Relaxed structures from a DFT study of the Σ5 (001) twist grain boundary in C11b WSi2

They can include metastable forms and reference structures, such as a clean host or a free molecule. Learned potentials proposed many of the starting structures, and made any amorphous part.

One form of the boundary (80 Si and 40 W atoms), relaxed in r2SCAN:
120
Lattice="5.078 -5.078 0 5.078 5.078 0 0 -2.0217 32.6384" pbc="T T T"
Si 4.571 -4.064 0.665
Si 5.584 -1.017 0.665
Si 2.541 0.001 0.665
Si 6.601 2.032 0.668
Si 3.553 3.049 0.666
W 6.6 -3.047 1.94
W 3.549 -2.034 1.954
W 7.614 0.007 1.956
W 4.576 1.017 1.956
W 5.59 4.057 1.956
Si 4.575 -4.062 3.258
Si 5.586 -1.02 3.258
Si 2.539 0.005 3.258
Si 6.601 2.031 3.277
Si 3.55 3.047 3.258
Si 6.601 -3.047 4.566
Si 3.555 -2.029 4.566
Si 7.619 0 4.566
Si 4.57 1.013 4.567
Si 5.584 4.063 4.567
W 4.571 -4.041 5.799
W 5.607 -1.017 5.799
W 2.518 0.001 5.799
W 3.554 3.026 5.799
W 6.601 2.031 6.038
Si 3.606 -1.979 7.101
Si 7.668 -0.052 7.1
Si 4.518 0.963 7.101
Si 5.534 4.114 7.102
Si 6.602 -3.046 7.27
Si 6.602 2.036 9.049
Si 5.534 -5.125 9.217
Si 4.518 -1.974 9.218
Si 7.668 -0.958 9.219
Si 3.606 0.969 9.218
W 6.601 -3.042 10.281
W 3.554 -4.037 10.52
W 2.518 -1.012 10.52
W 5.607 0.006 10.52
W 4.571 3.03 10.52
Si 5.584 -5.073 11.752
Si 4.57 -2.024 11.753
Si 7.619 -1.011 11.753
Si 3.555 1.018 11.753
Si 6.601 2.036 11.754
Si 6.601 -3.042 13.042
Si 3.55 -4.058 13.061
Si 2.539 -1.016 13.061
Si 5.586 0.01 13.061
Si 4.575 3.051 13.061
W 5.59 -5.068 14.363
W 4.576 -2.028 14.363
W 7.614 -1.017 14.364
W 3.549 1.023 14.365
W 6.6 2.036 14.379
Si 3.553 -4.059 15.653
Si 6.601 -3.042 15.651
Si 2.541 -1.012 15.655
Si 5.584 0.006 15.655
Si 4.571 3.053 15.655
Si 5.585 -5.075 16.984
Si 4.572 -2.028 16.984
Si 7.615 -1.01 16.984
Si 3.555 1.021 16.987
Si 6.603 2.038 16.985
W 3.556 -4.058 18.259
W 6.607 -3.045 18.273
W 2.542 -1.004 18.275
W 5.58 0.007 18.275
W 4.566 3.046 18.275
Si 5.581 -5.073 19.577
Si 4.57 -2.031 19.577
Si 7.617 -1.006 19.577
Si 3.555 1.021 19.596
Si 6.606 2.036 19.577
Si 3.555 -4.058 20.885
Si 6.601 -3.04 20.886
Si 2.537 -1.011 20.886
Si 5.586 0.002 20.886
Si 4.572 3.052 20.886
W 5.585 -5.052 22.119
W 4.549 -2.027 22.118
W 7.638 -1.01 22.118
W 6.602 2.015 22.118
W 3.555 1.021 22.357
Si 6.55 -2.99 23.42
Si 2.488 -1.063 23.419
Si 5.637 -0.048 23.42
Si 4.622 3.103 23.421
Si 3.554 -4.057 23.589
Si 3.554 1.025 25.369
Si 4.622 -6.136 25.536
Si 5.637 -2.985 25.537
Si 2.488 -1.969 25.538
Si 6.55 -0.042 25.537
W 3.555 -4.053 26.6
W 6.602 -5.047 26.839
W 7.638 -2.023 26.839
W 4.549 -1.005 26.84
W 5.585 2.019 26.839
Si 4.572 -6.084 28.072
Si 5.586 -3.034 28.072
Si 2.537 -2.021 28.072
Si 6.601 0.008 28.072
Si 3.555 1.025 28.073
Si 6.606 -5.068 29.38
Si 3.555 -4.053 29.362
Si 7.617 -2.026 29.381
Si 4.57 -1.001 29.381
Si 5.581 2.041 29.38
W 4.566 -6.078 30.683
W 5.58 -3.039 30.683
W 2.542 -2.028 30.683
W 6.607 0.012 30.685
W 3.556 1.025 30.698
Si 6.603 -5.07 31.972
Si 3.555 -4.053 31.971
Si 7.615 -2.023 31.974
Si 4.572 -1.005 31.974
Si 5.585 2.043 31.974

One form of the boundary (72 Si and 36 W atoms), relaxed in r2SCAN:
108
Lattice="5.078 -5.078 0 5.078 5.078 0 2.0308 0 29.2087" pbc="T T T"
Si 4.572 -4.066 0.658
Si 5.586 -1.013 0.675
Si 2.537 0.002 0.663
Si 6.598 2.036 0.659
Si 3.557 3.042 0.66
W 3.56 -2.031 1.948
W 7.612 0 1.946
W 6.606 -3.047 1.959
W 4.567 1.015 1.959
W 5.585 4.062 1.951
Si 4.549 -4.059 3.258
Si 5.586 -1.016 3.272
Si 2.535 -0.034 3.273
Si 6.622 2.027 3.258
Si 3.56 3.08 3.273
Si 6.69 -3.083 4.607
Si 3.595 -2.019 4.634
Si 7.577 -0.013 4.633
Si 4.482 1.051 4.606
Si 5.586 4.062 4.624
W 4.653 -4.022 5.797
W 6.519 1.989 5.797
W 8.583 -1.975 5.895
W 2.589 -0.057 5.896
Si 6.032 -2.083 6.746
Si 5.141 0.05 6.746
Si 3.047 -2.162 7.302
Si 8.125 0.128 7.302
Si 0.953 0.05 7.858
Si 5.14 2.995 7.858
W 7.666 -1.975 8.71
W 3.504 -0.057 8.708
W 4.653 -3.089 8.807
W 6.518 1.056 8.808
Si 6.689 -4.027 9.998
Si 5.585 -1.016 9.98
Si 8.672 -0.013 9.972
Si 4.482 1.995 9.997
Si 7.577 3.059 9.97
Si 4.55 -3.051 11.346
Si 7.612 -1.998 11.332
Si 3.559 -0.034 11.331
Si 6.622 1.019 11.346
Si 5.585 4.062 11.332
W 6.604 -4.063 12.645
W 4.566 2.031 12.645
W 5.587 -1.016 12.653
W 8.637 0 12.658
W 7.612 3.047 12.656
Si 4.573 -3.042 13.945
Si 7.614 -2.036 13.944
Si 3.556 0.002 13.942
Si 6.6 1.012 13.946
Si 5.586 4.065 13.93
Si 6.601 -4.065 15.279
Si 5.587 -1.012 15.262
Si 8.631 -0.002 15.267
Si 4.573 2.036 15.265
Si 7.614 3.042 15.263
W 4.575 -3.047 16.552
W 7.621 -2.031 16.564
W 3.55 0 16.551
W 6.6 1.016 16.556
W 5.583 4.063 16.563
Si 6.601 -4.062 17.876
Si 5.565 -1.019 17.863
Si 8.628 0.034 17.877
Si 4.575 1.998 17.877
Si 7.637 3.051 17.863
Si 4.61 -3.059 19.238
Si 7.705 -1.995 19.211
Si 3.514 0.013 19.237
Si 6.602 1.016 19.229
Si 5.498 4.027 19.211
W 5.669 -1.056 20.401
W 7.534 3.089 20.401
W 8.683 0.057 20.501
W 4.521 1.975 20.499
Si 7.047 -2.995 21.351
Si 11.234 -0.05 21.351
Si 4.062 -0.128 21.906
Si 9.14 2.162 21.906
Si 7.046 -0.05 22.462
Si 6.155 2.083 22.462
W 9.598 0.057 23.312
W 3.604 1.975 23.314
W 5.668 -1.989 23.412
W 7.534 4.022 23.412
Si 6.601 -4.062 24.584
Si 7.705 -1.051 24.602
Si 4.61 0.013 24.576
Si 8.592 2.019 24.575
Si 5.497 3.083 24.602
Si 8.627 -3.08 25.936
Si 9.652 0.034 25.936
Si 6.601 1.016 25.937
Si 5.565 -2.027 25.95
Si 7.637 4.059 25.95
W 7.62 -1.015 27.25
W 5.581 3.047 27.249
W 6.602 -4.062 27.257
W 4.575 0 27.262
W 8.627 2.031 27.261
Si 8.63 -3.042 28.548
Si 5.589 -2.036 28.55
Si 9.649 -0.002 28.546
Si 6.601 1.013 28.534
Si 7.615 4.066 28.551

One form of the boundary (80 Si and 40 W atoms), relaxed in r2SCAN:
120
Lattice="5.078 -5.078 0.0002 5.078 5.078 0.0002 -2.0298 0 31.7258" pbc="T T T"
Si 4.571 -4.062 0.666
Si 5.588 -1.018 0.666
Si 2.537 -0.004 0.661
Si 6.602 2.033 0.661
Si 3.552 3.051 0.661
W 4.569 1.016 1.943
W 6.602 -3.049 1.954
W 3.557 -2.032 1.954
W 7.617 0.003 1.954
W 5.583 4.063 1.953
Si 5.596 -1.02 3.246
Si 2.534 -0.011 3.245
Si 6.606 2.042 3.245
Si 3.544 3.052 3.246
Si 4.57 -4.062 3.27
Si 4.569 1.016 4.484
Si 6.568 -3.064 4.569
Si 3.572 -2.065 4.569
Si 7.65 0.018 4.569
Si 5.568 4.096 4.569
W 5.6 -1.067 5.835
W 2.487 -0.015 5.836
W 6.652 2.046 5.835
W 3.54 3.099 5.836
W 4.57 -4.062 5.887
Si 4.57 1.016 6.835
Si 3.599 -1.807 7.185
Si 7.392 0.044 7.185
Si 1.748 1.987 7.185
Si 5.542 3.838 7.185
Si 5.543 -1.807 8.678
Si 1.749 0.044 8.678
Si 7.394 1.987 8.678
Si 3.6 3.838 8.678
Si 4.571 1.016 9.028
W 4.572 -4.062 9.976
W 3.542 -1.067 10.028
W 6.655 -0.015 10.027
W 2.489 2.046 10.028
W 5.602 3.099 10.027
Si 2.574 -3.064 11.294
Si 5.57 -2.065 11.294
Si 1.492 0.018 11.294
Si 3.574 4.096 11.294
Si 4.573 1.016 11.379
Si 4.571 -4.062 12.593
Si 3.546 -1.02 12.617
Si 6.608 -0.011 12.617
Si 2.536 2.042 12.617
Si 5.598 3.052 12.617
W 2.54 -3.049 13.909
W 5.585 -2.032 13.909
W 1.525 0.003 13.909
W 4.573 1.016 13.92
W 3.558 4.063 13.91
Si 4.57 -4.062 15.197
Si 3.554 -1.018 15.197
Si 6.605 -0.004 15.202
Si 2.539 2.033 15.202
Si 5.59 3.051 15.202
Si 2.538 -3.051 16.524
Si 5.588 -2.033 16.524
Si 1.522 0.004 16.524
Si 4.574 1.018 16.529
Si 3.557 4.062 16.529
W 4.569 -4.063 17.816
W 3.555 -1.016 17.806
W 6.603 -0.003 17.817
W 2.543 2.032 17.817
W 5.588 3.049 17.817
Si 2.53 -3.052 19.108
Si 5.591 -2.042 19.108
Si 1.519 0.011 19.108
Si 4.582 1.02 19.109
Si 3.556 4.062 19.133
Si 3.555 -1.016 20.347
Si 4.554 -4.096 20.432
Si 6.636 -0.018 20.432
Si 2.558 2.065 20.432
Si 5.553 3.064 20.432
W 2.526 -3.099 21.699
W 5.638 -2.046 21.698
W 1.472 0.015 21.699
W 4.586 1.067 21.698
W 3.555 4.062 21.75
Si 3.556 -1.016 22.698
Si 4.528 -3.838 23.048
Si 0.733 -1.987 23.048
Si 6.378 -0.044 23.048
Si 2.585 1.807 23.048
Si 2.586 -3.838 24.541
Si 6.38 -1.987 24.541
Si 0.735 -0.044 24.541
Si 4.529 1.807 24.541
Si 3.557 -1.016 24.89
W 3.558 4.062 25.839
W 4.588 -3.099 25.89
W 1.475 -2.046 25.891
W 5.641 0.015 25.89
W 2.528 1.067 25.89
Si 2.56 -4.096 27.157
Si 3.558 -1.016 27.242
Si 0.477 -0.018 27.157
Si 4.556 2.065 27.157
Si 1.56 3.064 27.157
Si 4.584 -3.052 28.48
Si 1.522 -2.042 28.48
Si 5.594 0.011 28.48
Si 2.531 1.02 28.48
Si 3.557 4.062 28.456
W 2.544 -4.063 29.773
W 3.558 -1.016 29.783
W 0.511 -0.003 29.772
W 4.571 2.032 29.772
W 1.526 3.049 29.772
Si 4.576 -3.051 31.065
Si 1.525 -2.033 31.065
Si 5.591 0.004 31.065
Si 2.54 1.018 31.06
Si 3.556 4.062 31.06

One form of the boundary (80 Si and 40 W atoms), relaxed in r2SCAN:
120
Lattice="5.078 -5.078 0.0002 5.078 5.078 0.0002 -1.0146 5.078 31.726" pbc="T T T"
Si 4.572 -4.064 0.661
Si 5.589 -1.013 0.661
Si 2.535 0.002 0.661
Si 6.599 2.029 0.666
Si 3.555 3.046 0.666
W 3.554 -2.03 1.943
W 6.601 -3.045 1.954
W 7.62 0 1.954
W 4.568 1.015 1.954
W 5.584 4.06 1.954
Si 4.581 -4.067 3.246
Si 5.591 -1.005 3.246
Si 2.528 0.005 3.246
Si 6.596 2.021 3.246
Si 3.554 3.046 3.27
Si 3.554 -2.031 4.484
Si 7.634 -0.034 4.569
Si 4.552 1.049 4.569
Si 1.556 2.049 4.569
Si 5.551 4.045 4.569
W 5.637 -1.001 5.836
W 2.524 0.052 5.836
W 9.662 0.964 5.836
W 6.549 2.017 5.836
W 3.554 3.047 5.886
Si 3.554 -2.031 6.836
Si 7.661 0.225 7.185
Si 4.526 0.791 7.185
Si 1.298 2.075 7.186
Si 5.809 4.018 7.185
Si 6.379 -1.06 8.679
Si 2.584 0.791 8.678
Si 5.812 2.075 8.677
Si 4.527 5.303 8.678
Si 3.556 -2.031 9.028
W 4.587 0.052 10.027
W 7.604 0.964 10.028
W 0.561 2.017 10.028
W 3.557 3.047 9.977
W 6.551 4.077 10.028
Si 6.637 -1.033 11.294
Si 2.558 1.049 11.294
Si 5.554 2.049 11.294
Si 4.554 5.044 11.294
Si 3.556 -2.031 11.379
Si 4.582 0.005 12.618
Si 7.608 1.011 12.618
Si 0.514 2.021 12.617
Si 3.556 3.046 12.593
Si 6.597 4.073 12.618
W 2.542 1.015 13.91
W 5.587 2.033 13.91
W 8.634 3.048 13.92
W 1.526 4.06 13.91
W 4.568 5.078 13.91
Si 4.575 0.002 15.202
Si 7.616 1.014 15.202
Si 0.511 2.029 15.198
Si 3.555 3.046 15.197
Si 6.599 4.065 15.202
Si 2.544 1.013 16.524
Si 5.587 2.032 16.529
Si 8.631 3.049 16.529
Si 1.526 4.064 16.524
Si 4.567 5.076 16.524
W 4.574 0 17.817
W 7.617 1.018 17.817
W 0.509 2.03 17.806
W 3.556 3.045 17.817
W 6.6 4.063 17.817
Si 2.545 1.005 19.109
Si 5.586 2.032 19.133
Si 8.628 3.057 19.109
Si 1.535 4.067 19.109
Si 4.56 5.073 19.109
Si 5.586 7.109 20.348
Si 4.588 0.034 20.432
Si 3.589 3.029 20.432
Si 6.584 4.029 20.432
Si 2.506 6.111 20.432
W 2.591 1.001 21.699
W 5.586 2.031 21.75
W 8.581 3.061 21.699
W 1.538 4.114 21.699
W 4.556 5.026 21.699
Si 5.586 7.109 22.699
Si 4.615 -0.225 23.048
Si 3.33 3.003 23.049
Si 6.558 4.287 23.048
Si 2.764 6.138 23.048
Si 3.333 1.06 24.542
Si 7.844 3.003 24.54
Si 4.616 4.287 24.541
Si 1.481 4.853 24.541
Si 5.588 7.109 24.891
W 5.589 2.031 25.84
W 2.593 3.061 25.891
W -0.52 4.114 25.891
W 6.619 5.026 25.89
W 3.505 6.079 25.891
Si 3.591 1.033 27.157
Si 7.586 3.029 27.157
Si 4.59 4.029 27.157
Si 1.508 5.112 27.157
Si 5.589 7.109 27.242
Si 5.588 2.032 28.456
Si 2.546 3.057 28.48
Si 6.615 5.073 28.481
Si 3.552 6.083 28.481
Si 4.562 9.145 28.481
W 3.558 1.018 29.773
W 4.575 4.063 29.772
W 1.522 5.078 29.773
W 5.588 7.108 29.783
W 2.541 8.123 29.773
Si 5.588 2.032 31.06
Si 2.544 3.049 31.06
Si 6.607 5.076 31.065
Si 3.553 6.091 31.065
Si 4.57 9.142 31.065

One form of the boundary (164 Si and 82 W atoms), relaxed in r2SCAN:
246
Lattice="5.078 -5.078 -0.0003 10.156 10.156 0.0027 2.1192 4.41 32.7994" pbc="T T T"
Si 7.108 -1.523 0.647
Si 4.063 -0.511 0.648
Si 1.016 0.51 0.656
Si 8.13 1.522 0.654
Si 5.084 2.538 0.662
Si 12.182 3.558 0.671
Si 9.137 4.568 0.676
Si 6.095 5.592 0.667
Si 13.201 6.598 0.665
Si 10.154 7.618 0.672
W 5.076 -2.538 1.926
W 9.144 -0.514 1.942
W 6.098 0.511 1.94
W 10.154 2.542 1.945
W 2.018 -1.526 1.951
W 3.052 1.519 1.952
W 7.109 3.549 1.969
W 14.221 4.562 1.959
W 11.166 5.596 1.978
W 8.132 6.612 1.966
Si 7.114 -1.546 3.221
Si 4.051 -0.504 3.228
Si 1.02 0.518 3.242
Si 6.105 5.58 3.241
Si 13.188 6.592 3.248
Si 8.134 1.537 3.252
Si 5.086 2.532 3.271
Si 12.175 3.577 3.267
Si 9.142 4.579 3.279
Si 10.158 7.607 3.27
Si 5.067 -2.542 4.531
Si 9.132 -0.543 4.534
Si 6.134 0.489 4.522
Si 3.054 1.521 4.638
Si 10.145 2.566 4.57
Si 14.224 4.579 4.587
Si 8.137 6.63 4.585
Si 12.154 8.643 4.565
Si 7.124 3.558 4.675
Si 11.137 5.583 4.706
W 7.096 -1.559 5.772
W 4.104 -0.49 5.776
W 0.959 0.501 5.836
W 12.217 3.519 5.847
W 9.142 4.592 5.834
W 6.034 5.62 5.785
W 13.208 6.658 5.789
W 8.136 1.472 5.857
W 5.103 2.506 5.981
W 10.188 7.6 6.273
Si 9.115 -0.522 7.039
Si 6.119 0.262 7.032
Si 14.139 4.683 7.13
Si 7.926 6.606 7.102
Si 12.35 8.793 7.081
Si 4.993 -2.504 7.184
Si 10.11 2.6 7.201
Si 3.788 0.913 7.851
Si 6.429 4.588 7.95
Si 7.077 2.259 7.971
Si 12.046 6.547 7.984
Si 9.9 5.468 8.093
Si 7.265 -2.191 8.334
Si 1.172 0.714 8.396
Si 11.84 3.89 8.474
W 4.754 2.933 8.982
Si 10.159 7.814 9.153
Si 6.091 -0.161 9.295
Si 9.146 0.606 9.266
Si 8.287 3.831 9.307
Si 14.13 5.554 9.302
Si 7.31 6.698 9.343
Si 13.152 8.844 9.277
W 5.176 -2.405 10.191
W 10.239 2.651 10.367
W 4.113 0.68 10.545
W 7.124 1.767 10.506
W 8.087 -1.295 10.648
W 6.177 4.747 10.569
W 9.225 5.769 10.621
W 12.28 6.811 10.566
W 8.17 8.746 10.619
W 11.183 9.785 10.618
Si 2.034 1.679 11.741
Si 11.247 4.745 11.738
Si 6.049 -0.287 11.829
Si 9.19 0.719 11.824
Si 5.096 2.726 11.785
Si 8.204 3.734 11.834
Si 14.26 5.755 11.833
Si 13.241 8.783 11.815
Si 7.195 6.751 11.867
Si 10.217 7.792 11.853
Si 5.128 -2.369 13.131
Si 4.066 0.704 13.14
Si 7.149 1.706 13.141
Si 10.223 2.725 13.123
Si 3.082 3.731 13.17
Si 6.143 4.743 13.154
Si 9.215 5.753 13.167
Si 12.228 6.761 13.152
Si 8.17 8.807 13.163
Si 11.226 9.822 13.161
W 6.121 -0.326 14.431
W 9.188 0.695 14.439
W 2.062 1.705 14.436
W 5.117 2.719 14.437
W 8.177 3.721 14.442
W 11.222 4.737 14.44
W 13.262 8.804 14.449
W 14.274 5.77 14.455
W 7.148 6.775 14.461
W 10.209 7.788 14.474
Si 4.099 0.687 15.735
Si 7.149 1.702 15.73
Si 10.205 2.717 15.733
Si 3.089 3.737 15.733
Si 6.14 4.744 15.738
Si 9.185 5.764 15.74
Si 12.237 6.775 15.743
Si 15.277 7.793 15.737
Si 8.177 8.808 15.743
Si 11.225 9.818 15.742
Si 6.132 -0.325 17.057
Si 9.179 0.686 17.055
Si 2.079 1.7 17.061
Si 5.119 2.719 17.055
Si 8.171 3.729 17.058
Si 11.216 4.749 17.061
Si 14.268 5.756 17.066
Si 7.152 6.777 17.065
Si 10.207 7.791 17.068
Si 13.257 8.807 17.063
W 4.095 0.689 18.35
W 7.148 1.705 18.324
W 10.208 2.718 18.338
W 3.083 3.724 18.343
W 6.135 4.756 18.359
W 9.18 5.773 18.356
W 12.24 6.774 18.361
W 15.294 7.788 18.363
W 8.169 8.799 18.36
W 11.236 9.819 18.367
Si 6.131 -0.329 19.638
Si 9.187 0.686 19.636
Si 5.128 2.732 19.647
Si 8.142 3.74 19.631
Si 11.214 4.75 19.645
Si 14.275 5.762 19.628
Si 7.134 6.769 19.675
Si 10.207 7.787 19.658
Si 13.291 8.789 19.658
Si 12.228 11.863 19.668
Si 7.14 1.701 20.945
Si 10.161 2.742 20.931
Si 4.115 0.71 20.984
Si 3.096 3.739 20.965
Si 9.152 5.759 20.965
Si 12.261 6.768 21.014
Si 8.167 8.774 20.974
Si 11.307 9.78 20.969
Si 6.11 4.748 21.06
Si 15.322 7.814 21.058
W 6.173 -0.292 22.18
W 9.187 0.747 22.179
W 5.076 2.682 22.233
W 8.132 3.724 22.177
W 11.179 4.746 22.23
W 9.269 10.788 22.15
W 10.232 7.726 22.292
W 13.243 8.813 22.253
W 7.117 6.843 22.431
W 12.18 11.898 22.607
Si 4.205 0.649 23.521
Si 10.047 2.795 23.455
Si 3.227 3.939 23.496
Si 9.069 5.662 23.491
Si 8.21 8.888 23.532
Si 11.266 9.655 23.504
Si 7.198 1.679 23.645
W 12.603 6.56 23.816
Si 5.517 5.603 24.325
Si 16.185 8.779 24.402
Si 10.091 11.684 24.464
Si 7.457 4.025 24.706
Si 5.31 2.946 24.814
Si 10.928 4.906 24.849
Si 10.28 7.234 24.827
Si 13.568 8.58 24.947
Si 7.247 6.893 25.597
Si 12.364 11.997 25.615
Si 5.007 0.7 25.717
Si 9.43 2.887 25.697
Si 3.217 4.811 25.669
Si 11.238 9.231 25.766
Si 8.241 10.015 25.759
W 7.169 1.894 26.525
W 12.254 6.988 26.818
W 9.221 8.021 26.941
W 4.148 2.835 27.01
W 11.322 3.873 27.014
W 8.214 4.901 26.964
W 5.14 5.974 26.951
W 16.397 8.992 26.963
W 13.252 9.984 27.023
W 10.26 11.052 27.027
Si 6.219 3.91 28.093
Si 10.232 5.936 28.124
Si 5.203 0.85 28.234
Si 9.22 2.863 28.213
Si 3.133 4.914 28.212
Si 7.211 6.928 28.229
Si 14.303 7.973 28.16
Si 11.222 9.004 28.276
Si 8.225 10.036 28.265
Si 12.29 12.036 28.267
Si 7.198 1.886 29.528
Si 8.215 4.915 29.519
Si 5.181 5.916 29.532
Si 12.27 6.961 29.528
Si 9.222 7.956 29.547
Si 4.169 2.901 29.551
Si 11.252 3.913 29.558
Si 16.336 8.975 29.556
Si 13.305 9.998 29.57
Si 10.242 11.039 29.577
W 9.224 2.881 30.833
W 6.191 3.898 30.821
W 3.135 4.932 30.839
W 10.247 5.944 30.829
W 14.304 7.975 30.846
W 15.338 11.019 30.847
W 7.203 6.951 30.853
W 11.259 8.982 30.859
W 8.212 10.008 30.857
W 12.281 12.031 30.873
Si 7.203 1.876 32.127
Si 4.155 2.895 32.134
Si 11.261 3.902 32.131
Si 8.219 4.926 32.123
Si 5.174 5.935 32.128
Si 12.273 6.955 32.137
Si 9.227 7.971 32.144
Si 16.341 8.983 32.143
Si 13.294 10.004 32.15
Si 10.248 11.016 32.151
